Relaxed surfaces of GeCaP2S6 (P1)

Miller indices refer to the conventional cell with roughly a = 6.6 Å, b = 6.2 Å, c = 7.8 Å, alpha = 115.4°, beta = 90.1°, gamma = 118.2°. A slab's termination, or an adsorbate's site, needn't be the most stable one. Unless it was free, the lattice is the bulk crystal's, which may come from another functional.

A (001) slab (2 Ca, 2 Ge, 4 P and 12 S atoms), relaxed in r2SCAN with the first 8 atoms held:
20
Lattice="6.1744 0 0 -2.974 5.8787 0 0 0 25.3563" pbc="T T F"
P 0.319 3.667 10.415
S -1.698 3.796 10.879
S 1.105 1.934 11.038
S 1.324 5.315 11.028
S 2.085 0.085 14.319
S 5.024 1.686 14.51
S 2.114 3.462 14.476
P 3.02 1.71 15.005
S -0.588 2.062 7.508
S 2.352 3.662 7.71
S -0.564 5.434 7.664
P 0.345 3.684 8.197
Ge -2.722 5.42 9.228
Ca 3.433 1.618 9.381
Ge -0.041 3.445 16.038
Ca 3.133 5.522 16.188
P 2.995 1.694 17.224
S 0.977 1.817 17.683
S 3.992 3.343 17.838
S 0.814 5.844 17.853
